Relaxed structures from a DFT study of Ir (Fm-3m); under a constant hydrostatic pressure of 8 GPa, in tension along [100]

They can include metastable forms, forms that only their symmetry keeps from distorting, and reference structures, such as a clean host or a free molecule. Many lattices were held, and may come from another functional.

The crystal (Ir), relaxed in r2SCAN with its tensile strain held at 1% and its other strains free, under a hydrostatic pressure of 8 GPa:
{"group": "I4/mmm", "cell": {"a": 2.692, "c": 3.856}, "sites": [["Ir", "2a", 0, 0, 0]]}

The crystal (Ir), relaxed in r2SCAN with its tensile strain held at 2.5% and its other strains free, under a hydrostatic pressure of 8 GPa:
{"group": "I4/mmm", "cell": {"a": 2.681, "c": 3.913}, "sites": [["Ir", "2a", 0, 0, 0]]}

The crystal (Ir), relaxed in r2SCAN with its tensile strain held at 5% and its other strains free, under a hydrostatic pressure of 8 GPa:
{"group": "I4/mmm", "cell": {"a": 2.665, "c": 4.009}, "sites": [["Ir", "2a", 0, 0, 0]]}

The crystal (Ir), relaxed in r2SCAN with its tensile strain held at 7.5% and its other strains free, under a hydrostatic pressure of 8 GPa:
{"group": "I4/mmm", "cell": {"a": 2.65, "c": 4.104}, "sites": [["Ir", "2a", 0, 0, 0]]}

The crystal (Ir), relaxed in r2SCAN with its tensile strain held at 10% and its other strains free, under a hydrostatic pressure of 8 GPa:
{"group": "I4/mmm", "cell": {"a": 2.636, "c": 4.2}, "sites": [["Ir", "2a", 0, 0, 0]]}

The crystal (Ir), relaxed in r2SCAN with its tensile strain held at 12.5% and its other strains free, under a hydrostatic pressure of 8 GPa:
{"group": "I4/mmm", "cell": {"a": 2.622, "c": 4.295}, "sites": [["Ir", "2a", 0, 0, 0]]}

The crystal (Ir), relaxed in r2SCAN with its tensile strain held at 15% and its other strains free, under a hydrostatic pressure of 8 GPa:
{"group": "I4/mmm", "cell": {"a": 2.607, "c": 4.391}, "sites": [["Ir", "2a", 0, 0, 0]]}

The crystal (Ir), relaxed in r2SCAN with its tensile strain held at 17.5% and its other strains free, under a hydrostatic pressure of 8 GPa:
{"group": "I4/mmm", "cell": {"a": 2.593, "c": 4.486}, "sites": [["Ir", "2a", 0, 0, 0]]}

The crystal (Ir), relaxed in r2SCAN with its tensile strain held at 20% and its other strains free, under a hydrostatic pressure of 8 GPa:
{"group": "I4/mmm", "cell": {"a": 2.581, "c": 4.582}, "sites": [["Ir", "2a", 0, 0, 0]]}

The crystal (Ir), relaxed in r2SCAN with its tensile strain held at 22.5% and its other strains free, under a hydrostatic pressure of 8 GPa:
{"group": "I4/mmm", "cell": {"a": 2.568, "c": 4.677}, "sites": [["Ir", "2a", 0, 0, 0]]}

The crystal (Ir), relaxed in r2SCAN with its tensile strain held at 27.5% and its other strains free, under a hydrostatic pressure of 8 GPa:
{"group": "I4/mmm", "cell": {"a": 2.547, "c": 4.868}, "sites": [["Ir", "2a", 0, 0, 0]]}

The crystal (Ir), relaxed in r2SCAN with its tensile strain held at 30% and its other strains free, under a hydrostatic pressure of 8 GPa:
{"group": "I4/mmm", "cell": {"a": 2.538, "c": 4.963}, "sites": [["Ir", "2a", 0, 0, 0]]}

The crystal (Ir), relaxed in r2SCAN with its tensile strain held at 32.5% and its other strains free, under a hydrostatic pressure of 8 GPa:
{"group": "I4/mmm", "cell": {"a": 2.528, "c": 5.059}, "sites": [["Ir", "2a", 0, 0, 0]]}

The crystal (Ir), relaxed in r2SCAN with its tensile strain held at 25% and its other strains free, under a hydrostatic pressure of 8 GPa:
{"group": "I4/mmm", "cell": {"a": 2.557, "c": 4.772}, "sites": [["Ir", "2a", 0, 0, 0]]}

The crystal (Ir), relaxed in PBEsol with its tensile strain held at 1% and its other strains free, under a hydrostatic pressure of 8 GPa:
{"group": "I4/mmm", "cell": {"a": 2.683, "c": 3.843}, "sites": [["Ir", "2a", 0, 0, 0]]}

The crystal (Ir), relaxed in PBEsol with its tensile strain held at 2.5% and its other strains free, under a hydrostatic pressure of 8 GPa:
{"group": "I4/mmm", "cell": {"a": 2.672, "c": 3.9}, "sites": [["Ir", "2a", 0, 0, 0]]}

The crystal (Ir), relaxed in PBEsol with its tensile strain held at 5% and its other strains free, under a hydrostatic pressure of 8 GPa:
{"group": "I4/mmm", "cell": {"a": 2.656, "c": 3.995}, "sites": [["Ir", "2a", 0, 0, 0]]}

The crystal (Ir), relaxed in PBEsol with its tensile strain held at 7.5% and its other strains free, under a hydrostatic pressure of 8 GPa:
{"group": "I4/mmm", "cell": {"a": 2.641, "c": 4.09}, "sites": [["Ir", "2a", 0, 0, 0]]}

The crystal (Ir), relaxed in PBEsol with its tensile strain held at 10% and its other strains free, under a hydrostatic pressure of 8 GPa:
{"group": "I4/mmm", "cell": {"a": 2.626, "c": 4.185}, "sites": [["Ir", "2a", 0, 0, 0]]}

The crystal (Ir), relaxed in PBEsol with its tensile strain held at 12.5% and its other strains free, under a hydrostatic pressure of 8 GPa:
{"group": "I4/mmm", "cell": {"a": 2.612, "c": 4.28}, "sites": [["Ir", "2a", 0, 0, 0]]}

The crystal (Ir), relaxed in PBEsol with its tensile strain held at 15% and its other strains free, under a hydrostatic pressure of 8 GPa:
{"group": "I4/mmm", "cell": {"a": 2.597, "c": 4.375}, "sites": [["Ir", "2a", 0, 0, 0]]}

The crystal (Ir), relaxed in PBEsol with its tensile strain held at 17.5% and its other strains free, under a hydrostatic pressure of 8 GPa:
{"group": "I4/mmm", "cell": {"a": 2.584, "c": 4.471}, "sites": [["Ir", "2a", 0, 0, 0]]}

The crystal (Ir), relaxed in PBEsol with its tensile strain held at 20% and its other strains free, under a hydrostatic pressure of 8 GPa:
{"group": "I4/mmm", "cell": {"a": 2.572, "c": 4.566}, "sites": [["Ir", "2a", 0, 0, 0]]}

The crystal (Ir), relaxed in PBEsol with its tensile strain held at 22.5% and its other strains free, under a hydrostatic pressure of 8 GPa:
{"group": "I4/mmm", "cell": {"a": 2.559, "c": 4.661}, "sites": [["Ir", "2a", 0, 0, 0]]}

The crystal (Ir), relaxed in PBEsol with its tensile strain held at 25% and its other strains free, under a hydrostatic pressure of 8 GPa:
{"group": "I4/mmm", "cell": {"a": 2.548, "c": 4.756}, "sites": [["Ir", "2a", 0, 0, 0]]}

The crystal (Ir), relaxed in PBEsol with its tensile strain held at 30% and its other strains free, under a hydrostatic pressure of 8 GPa:
{"group": "I4/mmm", "cell": {"a": 2.529, "c": 4.946}, "sites": [["Ir", "2a", 0, 0, 0]]}

The crystal (Ir), relaxed in PBEsol with its tensile strain held at 32.5% and its other strains free, under a hydrostatic pressure of 8 GPa:
{"group": "I4/mmm", "cell": {"a": 2.52, "c": 5.041}, "sites": [["Ir", "2a", 0, 0, 0]]}

The crystal (Ir), relaxed in PBEsol with its tensile strain held at 27.5% and its other strains free, under a hydrostatic pressure of 8 GPa:
{"group": "I4/mmm", "cell": {"a": 2.538, "c": 4.851}, "sites": [["Ir", "2a", 0, 0, 0]]}

The crystal (Ir), relaxed in RPBE with its tensile strain held at 1% and its other strains free, under a hydrostatic pressure of 8 GPa:
{"group": "I4/mmm", "cell": {"a": 2.719, "c": 3.895}, "sites": [["Ir", "2a", 0, 0, 0]]}

The crystal (Ir), relaxed in RPBE with its tensile strain held at 2.5% and its other strains free, under a hydrostatic pressure of 8 GPa:
{"group": "I4/mmm", "cell": {"a": 2.708, "c": 3.952}, "sites": [["Ir", "2a", 0, 0, 0]]}

The crystal (Ir), relaxed in RPBE with its tensile strain held at 5% and its other strains free, under a hydrostatic pressure of 8 GPa:
{"group": "I4/mmm", "cell": {"a": 2.692, "c": 4.049}, "sites": [["Ir", "2a", 0, 0, 0]]}

The crystal (Ir), relaxed in RPBE with its tensile strain held at 7.5% and its other strains free, under a hydrostatic pressure of 8 GPa:
{"group": "I4/mmm", "cell": {"a": 2.677, "c": 4.145}, "sites": [["Ir", "2a", 0, 0, 0]]}

The crystal (Ir), relaxed in RPBE with its tensile strain held at 10% and its other strains free, under a hydrostatic pressure of 8 GPa:
{"group": "I4/mmm", "cell": {"a": 2.663, "c": 4.242}, "sites": [["Ir", "2a", 0, 0, 0]]}

The crystal (Ir), relaxed in RPBE with its tensile strain held at 12.5% and its other strains free, under a hydrostatic pressure of 8 GPa:
{"group": "I4/mmm", "cell": {"a": 2.65, "c": 4.338}, "sites": [["Ir", "2a", 0, 0, 0]]}

The crystal (Ir), relaxed in RPBE with its tensile strain held at 15% and its other strains free, under a hydrostatic pressure of 8 GPa:
{"group": "I4/mmm", "cell": {"a": 2.635, "c": 4.434}, "sites": [["Ir", "2a", 0, 0, 0]]}

The crystal (Ir), relaxed in RPBE with its tensile strain held at 17.5% and its other strains free, under a hydrostatic pressure of 8 GPa:
{"group": "I4/mmm", "cell": {"a": 2.621, "c": 4.531}, "sites": [["Ir", "2a", 0, 0, 0]]}

The crystal (Ir), relaxed in RPBE with its tensile strain held at 20% and its other strains free, under a hydrostatic pressure of 8 GPa:
{"group": "I4/mmm", "cell": {"a": 2.609, "c": 4.627}, "sites": [["Ir", "2a", 0, 0, 0]]}

The crystal (Ir), relaxed in RPBE with its tensile strain held at 22.5% and its other strains free, under a hydrostatic pressure of 8 GPa:
{"group": "I4/mmm", "cell": {"a": 2.596, "c": 4.724}, "sites": [["Ir", "2a", 0, 0, 0]]}

The crystal (Ir), relaxed in RPBE with its tensile strain held at 25% and its other strains free, under a hydrostatic pressure of 8 GPa:
{"group": "I4/mmm", "cell": {"a": 2.585, "c": 4.82}, "sites": [["Ir", "2a", 0, 0, 0]]}

The crystal (Ir), relaxed in RPBE with its tensile strain held at 30% and its other strains free, under a hydrostatic pressure of 8 GPa:
{"group": "I4/mmm", "cell": {"a": 2.567, "c": 5.013}, "sites": [["Ir", "2a", 0, 0, 0]]}

The crystal (Ir), relaxed in RPBE with its tensile strain held at 32.5% and its other strains free, under a hydrostatic pressure of 8 GPa:
{"group": "I4/mmm", "cell": {"a": 2.557, "c": 5.109}, "sites": [["Ir", "2a", 0, 0, 0]]}

The crystal (Ir), relaxed in RPBE with its tensile strain held at 27.5% and its other strains free, under a hydrostatic pressure of 8 GPa:
{"group": "I4/mmm", "cell": {"a": 2.576, "c": 4.916}, "sites": [["Ir", "2a", 0, 0, 0]]}
